Relaxed structures: amorphous SiO2/HfO2 with an oxide layer of 75% Ra and 25% Ca

Each slab has the added oxide between SiO2 below and HfO2 above. Learned potentials melted, quenched and relaxed it. DFT then relaxed only its middle, for up to 12 steps.

A slab (Ca2Hf24O104Ra6Si24), relaxed in r2SCAN:
160
Lattice="10.5 0 0 0 10.5 0 0 0 30" pbc="T T F"
O 6.726 3.791 5.282
O 4.233 2.712 5.352
O 1.91 1.123 5.741
O 9.252 4.657 5.778
O 4.84 5.424 5.946
Si 5.255 3.833 5.967
O 0.233 6.815 6.095
O 0.331 9.541 6.117
Si 3.357 1.663 6.268
Si 7.985 3.82 6.31
O 4.16 0.255 6.496
O 8.288 2.269 6.628
O 8.543 8.26 6.571
Si 10.364 5.351 6.733
Si 10.164 8.204 6.73
Si 1.011 0.326 6.843
O 1.026 4.237 6.876
O 6.202 9.382 6.97
O 4.175 7.852 7.102
Si 4.406 6.244 7.311
Si 4.647 9.438 7.349
O 10.489 1.35 7.548
O 2.946 2.609 7.549
O 5.408 3.419 7.564
Si 7.622 9.087 7.623
O 7.623 4.59 7.7
O 3.037 5.492 7.702
Si 8.918 1.454 7.866
Si 2.288 4.052 7.877
O 8.337 10.475 7.96
O 1.908 10.267 8.067
O 9.9 5.67 8.265
O 10.433 8.205 8.344
O 5.475 5.844 8.52
Si 6.268 4.406 8.553
O 4.267 9.809 8.89
O 7.386 8.302 9.009
O 8.599 2.178 9.264
Si 10.288 6.881 9.271
O 1.868 3.979 9.418
Si 2.762 10.001 9.428
O 6.669 3.869 10.017
O 1.137 6.552 10.029
O 2.555 8.615 10.252
O 9.183 7.015 10.401
O 2.508 0.73 10.456
Si 7.785 2.758 10.525
Si 7.814 8.013 10.597
Si 2.184 4.451 10.916
Si 2.223 7.23 10.989
O 3.125 5.817 11.078
O 6.853 1.725 11.324
O 8.423 9.283 11.351
O 2.988 3.169 11.546
O 8.913 3.39 11.498
O 6.912 7.047 11.493
Si 2.306 1.689 11.736
O 0.767 4.497 11.706
O 0.671 1.879 12.026
Si 10.32 3.292 12.357
O 1.691 7.536 12.482
Si 6.611 1.162 12.841
Ra 5.287 5.543 12.931
Ca 9.563 10.243 12.851
O 5.538 10.395 12.866
O 2.968 1.046 13.049
Ra 9.417 6.359 13.044
O 4.093 7.998 13.52
O 7.997 1.093 13.595
O 5.435 2.104 13.659
Si 4.427 0.76 13.759
O 10.059 3.684 13.849
Si 2.674 7.316 13.851
O 2.783 5.766 14.127
O 9.952 8.636 14.297
O 2.007 8.242 15.017
O 4.133 0.1 15.177
O 5.873 6.695 15.235
Hf 5.19 8.587 15.29
Si 0.433 8.075 15.521
O 6.884 9.367 15.643
O 0.087 6.474 15.691
Ra 1.342 4.093 15.932
Ra 8.06 1.166 16.412
Ra 8.108 7.245 16.481
O 0.267 9.011 16.843
O 0.113 2.031 16.904
Ca 2.566 10.088 16.904
O 4.396 8.533 17.135
Ra 5.079 5.482 17.804
O 3.818 3.317 18.475
O 4.016 0.386 18.613
O 6.601 3.394 18.551
O 9.263 3.969 18.634
O 6.568 7.568 18.646
O 1.357 0.201 18.733
O 9.302 0.241 18.668
O 6.576 0.355 18.679
O 1.253 3.949 18.735
O 1.307 7.228 18.799
O 9.28 7.234 18.764
Hf 0.008 2.105 18.877
Hf 5.351 9.196 18.898
Hf 10.483 9.035 19.051
Hf 5.207 2.014 19.168
Hf 10.432 5.553 19.267
O 3.649 5.62 19.971
O 3.752 8.846 20.085
Hf 2.698 3.773 20.171
Hf 7.801 3.822 20.189
Hf 2.64 0.314 20.274
Hf 7.949 0.31 20.273
O 8.999 2.092 20.347
Hf 2.564 7.22 20.342
Hf 7.771 7.254 20.294
O 9.006 9.032 20.491
O 1.302 2.024 20.593
O 9.029 5.544 20.645
O 3.821 2.02 20.657
O 6.548 5.536 20.652
O 1.242 9.069 20.732
O 6.451 9.106 20.709
O 6.507 2.033 20.766
O 1.245 5.511 20.805
O 2.401 0.298 22.39
O 7.651 0.3 22.39
O 2.399 3.788 22.392
O 7.65 3.79 22.392
O 2.397 7.289 22.388
O 7.647 7.294 22.386
O 5.124 0.291 22.59
O 10.372 0.292 22.584
O 5.121 3.788 22.591
O 10.372 3.791 22.587
O 5.119 7.287 22.584
O 10.37 7.292 22.578
Hf 0.988 2.041 22.874
Hf 6.238 2.04 22.878
Hf 0.984 5.541 22.871
Hf 6.233 5.538 22.874
Hf 0.985 9.042 22.87
Hf 6.233 9.038 22.872
Hf 3.649 0.288 23.977
Hf 8.899 0.29 23.974
Hf 3.648 3.786 23.979
Hf 8.899 3.791 23.977
Hf 3.647 7.285 23.975
Hf 8.899 7.29 23.97
O 2.351 5.538 24.347
O 7.603 5.545 24.345
O 2.351 9.042 24.344
O 7.602 9.044 24.343
O 2.354 2.041 24.352
O 4.797 2.036 24.404
O 7.605 2.044 24.353
O 10.047 2.039 24.397
O 4.792 5.538 24.402
O 10.044 5.544 24.396
O 4.792 9.033 24.397
O 10.044 9.038 24.395

A slab (Ca2Hf24O104Ra6Si24), relaxed in r2SCAN:
160
Lattice="10.5 0 0 0 10.5 0 0 0 30" pbc="T T F"
O 2.177 1.953 5.12
O 4.917 3.121 5.382
O 10.025 1.533 5.538
O 7.594 2.522 5.634
O 1.139 9.95 5.64
O 7.888 10.375 5.767
Si 1.027 1.058 5.898
Si 3.613 2.255 5.893
O 4.228 0.771 6.067
Si 8.544 1.323 6.183
Si 6.32 3.353 6.219
O 6.665 4.953 6.226
O 7.317 7.693 6.164
O 0.892 7.412 6.378
O 9.104 5.886 6.499
O 3.289 8.769 6.518
O 0.946 4.78 6.721
Si 1.653 8.799 6.687
Si 7.544 6.204 6.806
Si 7.343 9.203 6.767
Si 0.102 6.146 7.028
Si 4.272 9.977 7.036
O 3.107 3.1 7.193
O 5.803 9.532 7.159
O 1.308 1.248 7.503
O 6.145 2.661 7.697
Si 2.081 4.221 7.728
O 8.712 1.345 7.827
O 8.376 9.32 8.047
O 3.034 5.487 8.084
O 1.35 9.315 8.229
O 3.615 0.023 8.421
O 7.179 6.339 8.385
Si 2.012 0.276 8.615
O 10.498 6.438 8.608
Si 8.544 0.18 8.951
O 1.218 4.046 9.122
Si 5.675 3.059 9.207
O 4.853 7.077 9.162
O 4.961 4.475 9.261
Si 3.983 5.735 9.355
Si 0.198 5.199 9.735
Si 6.393 6.97 9.676
O 7.183 0.392 9.791
O 4.617 2.016 9.807
O 9.867 0.328 9.898
O 6.982 3.193 10.116
O 9.293 4.455 10.067
O 2.236 0.613 10.165
O 6.764 8.43 10.248
Si 3.804 0.922 10.665
O 3.285 5.893 10.796
O 6.51 5.95 10.922
Si 6.429 9.905 10.861
O 4.791 10.152 10.876
Si 8.265 3.594 10.966
Si 10.107 1.213 11.248
O 0.758 5.777 11.156
O 0.819 2.278 11.339
O 8.797 2.145 11.485
Si 2.202 5.544 11.947
O 3.412 1.61 12.085
O 2.416 3.998 12.345
O 6.941 10.16 12.339
Si 2.05 2.452 12.414
O 7.874 4.312 12.375
O 10.276 0.181 12.476
Si 7.015 5.745 12.475
O 7.895 6.979 12.912
O 2.281 6.426 13.294
O 5.813 5.511 13.524
Ca 7.18 1.556 13.596
O 1.496 1.801 13.793
Ra 10.169 7.636 13.831
Si 0.181 0.814 13.961
Ra 5.778 8.423 14.073
O 9.424 1.712 14.473
O 0.654 4.489 14.74
O 0.585 10.053 14.844
O 3.657 3.929 15.017
O 5.95 0.398 15.185
Hf 2.273 5.403 15.225
O 6.602 3.025 15.267
Ca 9.101 4.025 15.389
Hf 5.468 4.755 15.437
O 7.804 8.218 15.675
O 4.202 6.366 16.063
O 0.957 6.804 16.246
O 7.314 5.495 16.263
Ra 8.846 10.433 16.494
Hf 5.612 1.701 16.582
Ra 1.71 2.378 16.719
Ra 2.48 9.022 16.748
Hf 7.51 7.233 17.299
O 5.129 4.014 17.43
O 2.331 4.789 17.374
O 3.951 0.982 17.484
O 10.115 4.14 17.462
O 0.567 0.203 17.688
O 7.022 1.19 17.789
Hf 0.584 5.776 18.025
Hf 4.063 5.631 18.192
O 9.182 6.633 18.278
O 5.708 6.981 18.308
O 8.077 8.911 18.519
O 2.422 7.007 18.59
Ra 7.675 3.857 18.72
O 5.403 9.603 19.339
O 2.39 9.648 19.399
Hf 3.941 0.541 19.515
Hf 0.57 0.245 19.616
Hf 7.205 0.044 19.672
O 2.112 1.694 19.742
O 9.132 1.193 19.783
O 5.672 1.656 19.883
O 4.264 5.671 20.211
O 0.441 6.083 20.224
Hf 8.96 7.527 20.205
Hf 5.609 7.66 20.325
O 0.124 8.796 20.269
O 7.471 6.015 20.424
Hf 2.04 7.817 20.371
O 7.385 8.696 20.831
O 3.869 8.25 20.934
O 0.377 3.346 21.295
O 7.457 3.312 21.316
O 3.903 3.297 21.398
O 3.863 0.791 21.576
O 7.381 0.802 21.607
O 0.445 0.856 21.64
Hf 9.191 2.244 21.778
Hf 2.145 2.347 21.784
Hf 5.658 2.337 21.825
O 2.154 6.734 22.172
O 5.656 6.733 22.166
O 9.168 6.729 22.17
Hf 0.426 5.196 22.37
Hf 3.926 5.199 22.369
Hf 7.431 5.197 22.368
O 2.159 9.304 22.848
O 5.664 9.306 22.836
O 2.175 4.21 22.867
O 5.676 4.213 22.865
O 9.175 4.207 22.876
O 9.159 9.3 22.851
Hf 0.405 10.402 23.395
Hf 3.906 10.405 23.385
Hf 7.407 10.404 23.397
O 2.165 1.24 23.55
O 5.663 1.24 23.553
O 9.166 1.236 23.569
Hf 2.162 7.636 23.977
Hf 5.663 7.641 23.972
Hf 9.165 7.633 23.978
O 0.416 6.382 24.115
O 3.915 6.386 24.109
O 7.416 6.388 24.106
O 0.411 8.822 24.697
O 3.918 8.827 24.688
O 7.405 8.825 24.697

A slab (Ca2Hf24O104Ra6Si24), relaxed in r2SCAN:
160
Lattice="10.5 0 0 0 10.5 0 0 0 30" pbc="T T F"
O 7.251 0.693 5.419
O 0.292 7.362 5.45
O 4.544 0.043 5.503
O 9.718 9.804 5.535
O 3.735 7.748 5.644
O 1.915 9.595 5.574
O 5.562 2.706 5.893
O 0.119 4.393 5.867
Si 0.486 8.895 6.019
Si 3.477 9.357 6.025
Si 5.759 1.071 6.056
O 9.642 1.796 6.149
O 4.323 5.068 6.149
Si 8.717 0.44 6.151
Si 0.344 5.976 6.346
Si 3.5 6.407 6.606
Si 5.507 4.121 6.765
O 1.92 6.02 6.824
Si 10.071 3.192 6.862
O 6.832 5.11 6.896
O 9.479 6.137 7.276
O 8.721 3.647 7.626
O 8.28 10.356 7.622
O 5.866 0.78 7.652
O 0.529 8.757 7.653
O 3.595 9.379 7.653
O 2.96 1.635 7.823
Si 8.234 5.179 7.763
O 4.152 6.838 8.033
O 6.113 8.684 8.039
O 0.654 3.058 8.078
O 5.189 3.599 8.273
Si 6.819 10.139 8.306
Si 4.563 8.34 8.457
O 0.574 0.648 8.649
Si 1.619 1.863 8.603
Si 0.458 9.596 9.025
O 7.791 5.748 9.192
Ca 4.149 0.823 9.425
Si 5.391 3.854 9.883
O 9.519 9.722 9.863
O 6.998 10.498 9.863
O 4.385 8.864 9.966
O 1.308 8.687 10.067
O 2.04 1.72 10.224
O 9.969 6.743 10.317
O 4.065 3.064 10.355
O 6.68 3.074 10.473
O 5.366 5.332 10.548
Si 8.537 6.078 10.59
Si 8.451 0.108 10.683
O 8.776 1.688 10.933
Si 0.649 7.572 11.122
Si 2.747 2.745 11.275
O 8.68 4.591 11.298
O 1.761 6.403 11.33
Si 7.981 3.061 11.502
O 1.546 3.792 11.526
O 7.692 7.17 11.457
Si 4.358 8.771 11.65
O 4.214 7.223 12.034
Si 4.863 5.757 12.052
O 5.887 9.106 12.064
O 8.256 9.822 12.106
O 3.225 9.691 12.191
Si 2.001 5.156 12.298
O 3.591 4.83 12.394
Si 7.335 8.466 12.433
O 3.41 2.008 12.512
O 0.192 8.179 12.503
O 7.821 2.92 13.069
O 5.916 5.689 13.243
Ca 1.332 9.868 13.395
O 1.352 5.221 13.759
O 7.408 8.013 13.956
Ra 8.861 5.477 14.136
Si 3.396 1.944 14.154
O 1.893 1.376 14.424
Ra 7.998 0.737 14.723
O 4.609 1.04 14.69
O 3.529 3.419 14.792
Hf 5.553 6.826 14.959
O 10.499 10.225 15.293
O 4.967 8.633 15.481
Hf 2.266 4.791 15.557
O 3.853 5.965 15.734
O 6.872 5.961 15.982
Hf 0.94 1.206 16.273
O 0.354 5.511 16.257
Hf 4.632 10.311 16.373
O 9.736 2.468 16.484
O 2.785 0.407 16.841
O 6.328 0.81 16.844
O 1.701 3.284 16.812
Ra 5.834 3.617 16.868
Ra 10.271 8.193 17.297
Hf 10.38 4.071 17.597
O 0.393 0.203 17.999
O 4.891 9.698 18.338
O 8.666 4.891 18.431
O 8.305 9.774 18.707
O 4.545 4.616 18.822
Hf 6.449 0.469 18.915
O 7.88 1.91 19.002
O 1.05 5.238 19.028
Hf 9.542 0.971 19.25
O 0.202 2.658 19.296
O 5.203 1.918 19.437
Ra 2.694 0.199 19.464
Ra 4.629 7.155 19.505
O 1.969 8.032 19.452
O 7.193 7.246 19.939
Hf 8.223 5.551 20.198
O 9.695 7.373 20.195
Hf 4.721 3.545 20.381
Hf 1.319 3.769 20.506
Hf 1.071 6.719 20.468
Hf 8.22 8.854 20.517
O 2.89 2.634 20.578
O 6.603 10.087 20.83
O 6.441 4.79 20.915
O 9.768 10.364 20.911
O 2.694 5.333 21.015
O 10.051 4.976 21.057
O 1.168 3.675 22.611
O 4.668 3.673 22.609
O 8.165 3.676 22.612
O 1.17 8.926 22.608
O 4.666 8.922 22.61
O 8.165 8.925 22.607
O 4.667 0.949 22.804
O 1.168 0.952 22.804
O 8.167 0.952 22.803
O 1.167 6.201 22.802
O 4.667 6.198 22.804
O 8.166 6.2 22.803
Hf 2.916 5.084 23.092
Hf 6.416 5.084 23.095
Hf 9.916 5.086 23.095
Hf 2.917 10.335 23.095
Hf 6.416 10.335 23.094
Hf 9.917 10.338 23.091
Hf 1.169 2.421 24.195
Hf 4.668 2.42 24.193
Hf 8.167 2.42 24.194
Hf 1.168 7.671 24.191
Hf 4.667 7.668 24.193
Hf 8.167 7.671 24.191
O 2.917 1.271 24.622
O 6.418 1.271 24.62
O 9.917 1.273 24.619
O 2.918 3.712 24.566
O 6.415 3.711 24.567
O 9.917 3.714 24.568
O 2.916 6.52 24.617
O 6.417 6.521 24.62
O 9.917 6.524 24.619
O 2.916 8.961 24.567
O 6.417 8.962 24.566
O 9.916 8.964 24.56

A slab (Ca2Hf24O104Ra6Si24), relaxed in r2SCAN:
160
Lattice="10.5 0 0 0 10.5 0 0 0 30" pbc="T T F"
O 6.674 5.241 5.383
O 9.338 4.465 5.523
O 5.724 2.921 5.627
O 8.583 6.984 5.612
O 5.652 0.36 5.756
O 3.814 4.537 5.838
O 0.932 2.723 5.899
O 0.122 8.522 5.854
O 7.84 9.416 5.851
Si 8.158 5.497 6.012
O 5.369 8.294 6.003
O 1.144 0.239 6.097
Si 5.435 4.437 6.082
O 3.397 1.702 6.19
O 3.029 6.829 6.219
Si 9.041 8.372 6.268
Si 5.002 1.686 6.373
Si 6.322 9.556 6.417
Si 0.051 3.935 6.477
Si 1.845 1.586 6.6
O 1.177 5.092 6.699
O 2.973 9.179 6.744
Si 1.333 9.261 6.701
Si 2.759 5.348 6.801
Si 4.019 7.942 6.835
O 5.596 4.886 7.644
O 8.157 5.403 7.64
O 5.412 1.902 7.918
O 9.838 3.473 7.872
O 8.956 8.503 7.89
O 6.14 9.698 8.035
O 1.737 1.59 8.219
O 4.577 7.365 8.271
O 0.969 8.95 8.258
O 3.217 5.222 8.383
Si 8.679 4.283 8.69
Si 4.744 5.787 8.697
Si 9.995 9.21 8.903
O 9.903 0.354 8.952
O 7.448 3.324 9.148
Si 6.192 2.309 9.246
Si 0.761 1.199 9.448
Si 5.698 10.045 9.562
O 4.083 10.279 9.616
O 9.267 5.242 9.872
O 6.523 0.906 9.964
O 10.066 7.989 10.041
O 5.081 3.096 10.077
O 1.51 0.028 10.269
O 5.152 5.642 10.264
O 0.52 2.398 10.532
Si 9.159 6.734 10.551
O 7.633 7.195 10.616
Si 3.027 0.07 10.796
O 5.893 8.975 10.761
Si 5.25 4.247 11.165
O 8.359 9.724 11.239
O 3.231 1.585 11.292
Si 7.327 8.569 11.509
O 0.993 4.87 11.586
Si 0.558 3.318 11.953
O 3.028 9.487 12.006
O 3.859 4.135 12.056
O 9.589 6.528 12.146
O 6.411 4.099 12.225
Ca 9.388 0.771 12.266
Si 3.369 2.605 12.517
O 1.565 7.435 12.469
Si 0.609 6.117 12.569
O 9.726 2.964 12.693
Ra 4.602 7.178 12.857
O 1.842 2.95 13.037
O 7.064 8.098 13.03
Si 1.722 9.043 12.957
O 0.459 9.963 12.955
O 4.421 2.033 13.557
O 0.58 5.573 14.079
Hf 5.7 3.67 14.231
Ca 8.191 6.443 14.264
O 2.404 9.002 14.44
O 6.19 5.566 14.551
Hf 2.109 4.639 15.105
O 3.195 6.421 15.063
O 3.955 3.934 15.226
O 6.479 2.642 15.629
Hf 1.967 7.734 15.921
O 10.495 7.799 16.025
O 1.545 3.151 16.249
Ra 3.763 1.352 16.335
O 8.385 5.871 16.578
O 1.489 5.697 16.88
Ra 5.179 5.93 17.056
O 2.45 8.956 17.348
Ra 10.454 10.283 17.323
Hf 9.98 6.423 17.445
Ra 7.745 3.294 17.818
Hf 1.652 3.801 18.175
O 1.584 1.742 18.297
O 8.769 1.02 18.627
O 3.563 4.059 18.605
O 10.248 4.647 18.637
O 4.713 7.895 18.675
O 9.598 7.831 18.78
O 3.763 0.503 19.051
O 6.224 4.878 19.318
Hf 3.133 8.724 19.338
O 1.745 7.358 19.823
O 1.215 9.973 19.978
Hf 2.133 1.245 20.109
O 6.521 2.096 20.201
O 6.676 9.998 20.201
O 1.386 3.29 20.259
Hf 8.198 0.785 20.413
Hf 4.733 4.225 20.358
Ra 6.67 7.383 20.421
Hf 0.063 8.066 20.548
Hf 5.156 0.667 20.569
Hf 10.21 4.233 20.68
O 3.827 2.336 21.026
O 9.14 2.635 21.027
O 9.541 6.145 21.038
O 4.125 5.878 21.066
O 3.887 9.565 21.098
O 9.2 9.554 21.087
O 0.062 0.785 22.716
O 5.31 0.777 22.712
O 0.056 4.294 22.713
O 5.304 4.28 22.707
O 0.064 7.8 22.724
O 5.312 7.775 22.715
O 2.781 0.783 22.908
O 8.031 0.784 22.912
O 2.775 4.283 22.899
O 8.028 4.29 22.906
O 2.782 7.786 22.911
O 8.034 7.788 22.919
Hf 3.892 2.534 23.189
Hf 9.141 2.539 23.193
Hf 3.895 6.032 23.19
Hf 9.146 6.038 23.203
Hf 3.897 9.534 23.195
Hf 9.15 9.539 23.207
Hf 1.308 0.787 24.301
Hf 6.557 0.782 24.299
Hf 1.307 4.287 24.296
Hf 6.553 4.282 24.295
Hf 1.313 7.788 24.306
Hf 6.558 7.781 24.303
O 0.007 2.546 24.667
O 2.451 2.538 24.718
O 5.256 2.533 24.665
O 7.698 2.535 24.718
O 0.015 6.042 24.676
O 2.457 6.033 24.717
O 5.26 6.026 24.668
O 7.703 6.031 24.727
O 0.013 9.546 24.687
O 2.456 9.539 24.724
O 5.261 9.53 24.673
O 7.703 9.535 24.729

A slab (Ca2Hf24O104Ra6Si24), relaxed in r2SCAN:
160
Lattice="10.5 0 0 0 10.5 0 0 0 30" pbc="T T F"
O 9.456 5.36 5.467
O 6.75 5.894 5.488
O 4.896 7.964 5.462
O 4.37 0.25 5.763
O 1.628 4.806 5.849
O 0.571 7.324 5.763
O 4.18 5.397 5.92
O 2.514 9.02 5.864
Si 5.356 6.507 6.082
O 6.089 2.103 6.229
O 3.513 2.834 6.208
Si 0.357 5.767 6.202
Si 4.083 9.208 6.187
O 0.042 10.028 6.217
Si 8.049 5.33 6.293
Si 1.043 8.726 6.423
Si 3.06 4.377 6.521
Si 4.574 1.642 6.581
O 7.927 3.803 6.802
O 8.487 1.21 6.998
Si 7.349 2.369 7.21
Si 9.803 0.37 7.421
O 8.207 6.273 7.614
O 5.62 6.753 7.664
O 0.142 5.611 7.823
O 4.476 9.098 7.768
O 1.114 8.47 8.015
O 0.369 1.413 8.125
O 2.906 4.525 8.145
O 4.504 1.344 8.185
O 9.441 9.755 8.55
Si 4.758 7.742 8.601
O 6.78 2.412 8.746
Si 9.351 6.058 8.728
O 3.315 7.041 8.768
Si 0.017 8.71 9.173
Si 5.644 1.539 9.431
Si 2.939 5.564 9.383
O 9.711 7.381 9.554
Si 10.478 1.68 9.734
O 8.716 5.022 9.725
O 6.46 0.236 10.006
O 10.392 3.224 10.125
O 5.397 7.61 10.095
O 9.091 1.016 10.316
O 4.205 5.217 10.299
O 1.377 1.189 10.396
O 1.729 5.697 10.495
O 0.896 9.084 10.479
O 5.347 2.59 10.686
Si 9.285 4.111 10.899
Si 5.255 6.223 11.049
Si 7.757 0.343 11.112
O 6.492 5.2 11.162
Si 1.427 10.381 11.326
O 8.035 3.334 11.532
Si 6.402 3.584 11.576
O 8.278 9.41 11.738
Ca 2.979 7.924 11.761
O 2.896 10.081 11.844
O 10.098 4.964 12.001
Si 1.201 5.306 12.059
O 7.161 1.121 12.35
O 4.713 6.758 12.439
O 0.36 0.172 12.474
O 1.235 6.813 12.799
O 1.999 4.221 12.865
Ra 3.53 2.005 12.993
O 5.853 3.55 13.069
Si 8.346 9.085 13.362
O 9.318 7.727 13.518
Si 0.345 7.465 14.069
O 6.972 8.787 14.079
Si 0.308 10.452 14.087
Ca 7.155 2.138 14.216
Ra 6.763 6.02 14.309
O 0.995 8.953 14.336
O 9.163 10.242 14.278
O 1.039 1.135 14.801
O 5.046 1.457 15.155
O 8.416 3.996 15.284
O 0.461 6.561 15.366
Ra 0.696 3.631 15.566
O 5.884 4.14 16.236
Ra 6.244 9.701 16.469
Hf 4.764 2.631 16.695
O 6.787 7.133 16.831
O 9.383 2.24 17.028
Hf 7.775 3.545 17.044
O 2.772 2.569 17.107
O 6.605 1.861 17.319
Ra 9.534 7.04 17.696
Ra 2.795 7.05 17.687
O 7.782 5.068 18.422
O 1.02 5.447 18.453
O 1.088 0.29 18.625
O 4.593 5.473 18.617
Hf 6.222 6.669 18.64
O 8.067 0.071 18.71
O 4.414 0.41 18.714
Hf 9.793 1.4 18.742
O 4.715 2.799 18.823
O 5.041 8.292 18.803
Hf 2.645 1.791 18.975
O 0.65 2.757 19.298
Hf 6.335 1.6 19.382
O 8.233 2.638 19.372
O 7.577 7.755 19.637
O 10.056 8.502 19.836
O 2.615 8.492 19.9
Hf 1.14 4.559 20.189
Hf 4.327 9.546 20.175
Hf 4.486 4.338 20.278
Hf 8.272 9.404 20.323
Hf 1.072 9.642 20.327
O 2.791 3.199 20.365
Hf 7.897 4.361 20.383
O 6.274 0.045 20.722
O 6.221 3.069 20.736
O 9.724 5.233 20.74
O 6.281 5.623 20.71
O 2.774 0.443 20.768
O 9.803 0.425 20.776
O 2.819 5.628 20.803
O 1.026 4.401 22.429
O 4.532 4.402 22.431
O 8.026 4.398 22.433
O 8.026 9.649 22.433
O 1.026 9.651 22.429
O 4.535 9.651 22.43
O 1.025 1.674 22.622
O 4.528 1.676 22.624
O 8.025 1.674 22.63
O 1.027 6.925 22.621
O 4.53 6.926 22.625
O 8.028 6.924 22.627
Hf 2.777 0.562 22.913
Hf 6.276 0.558 22.918
Hf 9.775 0.559 22.916
Hf 2.778 5.811 22.913
Hf 6.278 5.809 22.917
Hf 9.776 5.81 22.915
Hf 1.027 3.145 24.011
Hf 4.527 3.145 24.014
Hf 8.026 3.145 24.016
Hf 1.029 8.395 24.012
Hf 4.531 8.395 24.014
Hf 8.029 8.394 24.016
O 2.775 1.998 24.437
O 6.274 1.995 24.444
O 9.777 1.997 24.441
O 2.776 4.438 24.383
O 6.276 4.435 24.39
O 9.775 4.437 24.387
O 2.778 7.248 24.439
O 6.279 7.244 24.443
O 9.78 7.247 24.439
O 2.779 9.688 24.382
O 6.278 9.685 24.392
O 9.777 9.687 24.388

A slab (Ca2Hf24O104Ra6Si24), relaxed in r2SCAN:
160
Lattice="10.5 0 0 0 10.5 0 0 0 30" pbc="T T F"
O 3.771 7.743 5.406
O 9.585 5.311 5.51
O 9.465 2.635 5.633
O 9.933 0.17 5.684
O 1.26 6.575 5.684
O 5.697 9.625 5.687
O 1.648 9.165 5.784
O 7.476 1.032 6.047
Si 2.315 7.725 6.103
O 9.752 8.157 6.063
Si 10.224 6.617 6.248
O 6.062 6.858 6.178
Si 5.131 8.196 6.193
Si 9.016 1.282 6.401
O 4.958 1.707 6.384
Si 9.757 3.975 6.438
Si 0.182 9.459 6.4
Si 6.038 0.501 6.51
O 5.662 4.224 6.752
O 0.708 3.971 7.155
Si 4.71 3.021 7.322
O 3.136 3.356 7.35
Si 5.891 5.716 7.352
O 8.655 4.036 7.627
O 2.402 7.455 7.713
O 9.818 6.382 7.819
O 4.741 8.423 7.764
O 9.345 1.273 8.021
O 0.458 9.829 7.976
O 6.136 0.165 8.07
Si 1.774 3.389 8.22
O 4.539 5.926 8.243
O 7.151 5.95 8.341
Si 8.667 5.42 8.46
Si 3.788 7.325 8.52
O 1.317 1.88 8.651
Si 0.189 0.711 8.81
O 5.104 2.772 8.866
O 1.872 4.303 9.544
O 8.142 9.704 9.536
Si 6.685 10.38 9.547
O 3.561 7.833 10.035
O 9.071 5.394 10.054
O 10.249 0.257 10.275
O 5.642 9.413 10.348
O 6.505 1.316 10.442
Si 5.401 2.676 10.498
O 5.689 4.312 10.625
O 9.857 7.966 10.618
Si 9.224 9.557 10.89
O 3.893 2.204 10.962
Si 4.837 8.244 11.049
Si 2.003 4.714 11.1
Si 9.761 6.414 11.128
O 0.852 5.887 11.34
O 5.63 6.864 11.281
O 3.392 5.469 11.388
Si 5.02 5.388 11.616
Ca 1.781 8.336 11.624
O 1.798 0.77 11.74
O 7.981 9.781 11.924
O 1.863 3.397 12.087
Si 2.827 1.976 12.15
O 4.027 8.733 12.333
O 5.986 2.617 12.39
O 10.354 9.633 12.367
O 9.113 6.402 12.593
Hf 6.908 0.785 12.679
Si 0.95 0.141 13.052
Ca 9.828 2.936 13.212
O 7.769 4.314 13.223
O 5.245 4.995 13.155
O 3.498 1.455 13.517
Si 6.25 3.758 13.603
O 8.272 1.487 13.692
O 1.929 9.546 13.662
O 0.479 1.272 14.028
Si 8.667 5.495 13.957
Hf 3.918 9.949 14
O 5.873 10.31 14.023
O 9.968 4.722 14.498
Ra 8.737 8.943 14.541
O 7.905 6.43 14.977
O 6.058 3.321 15.088
O 3.786 8.985 15.62
O 0.441 8.855 16.381
O 8.551 10.321 16.717
Ra 0.001 1.589 16.806
Ra 6.17 1.48 17.01
Ra 0.125 5.619 17.143
Hf 2.362 8.825 17.084
Ra 6.052 6.244 17.207
O 2.594 6.714 17.232
O 2.464 0.343 17.514
Hf 9.471 9.04 17.922
O 8.827 7.144 18.076
O 7.907 2.897 18.48
O 3.917 8.504 18.62
O 4.263 2.988 18.654
O 1.279 2.644 18.768
O 1.117 8.127 18.814
O 7.606 9.06 18.93
Hf 2.978 1.486 19.119
Hf 2.879 6.751 19.236
O 10.204 10.367 19.275
O 4.605 5.775 19.383
O 4.905 0.498 19.52
O 9.9 4.853 19.604
O 7.214 5.698 19.7
Hf 8.086 3.967 20.09
O 2.204 5.134 20.111
Hf 7.874 7.51 20.096
Ra 7.68 0.65 20.34
Hf 4.385 4.036 20.336
Hf 0.814 3.711 20.393
Hf 4.356 9.351 20.399
O 2.491 10.494 20.424
Hf 0.896 9.253 20.462
O 2.782 2.747 20.923
O 6.172 3.15 20.876
O 2.676 8.002 20.939
O 9.645 8.1 20.922
O 6.074 8.238 20.915
O 9.569 2.706 20.99
O 0.879 4.147 22.58
O 4.385 4.146 22.574
O 7.883 4.147 22.577
O 0.884 9.397 22.59
O 4.386 9.398 22.59
O 7.888 9.4 22.591
O 0.883 1.62 22.777
O 4.384 1.618 22.777
O 7.884 1.619 22.785
O 0.885 6.871 22.778
O 4.385 6.872 22.773
O 7.884 6.874 22.779
Hf 2.634 2.736 23.06
Hf 6.134 2.734 23.062
Hf 9.633 2.737 23.066
Hf 2.635 7.989 23.071
Hf 6.135 7.989 23.07
Hf 9.635 7.99 23.072
Hf 0.884 0.154 24.173
Hf 4.383 0.153 24.174
Hf 7.884 0.151 24.177
Hf 0.884 5.4 24.164
Hf 4.384 5.399 24.159
Hf 7.882 5.398 24.162
O 2.635 4.107 24.529
O 6.133 4.105 24.531
O 9.63 4.107 24.537
O 2.634 9.359 24.544
O 6.136 9.357 24.546
O 9.637 9.359 24.547
O 2.634 1.303 24.595
O 6.131 1.3 24.598
O 9.635 1.302 24.599
O 2.636 6.547 24.592
O 6.132 6.546 24.591
O 9.634 6.547 24.592
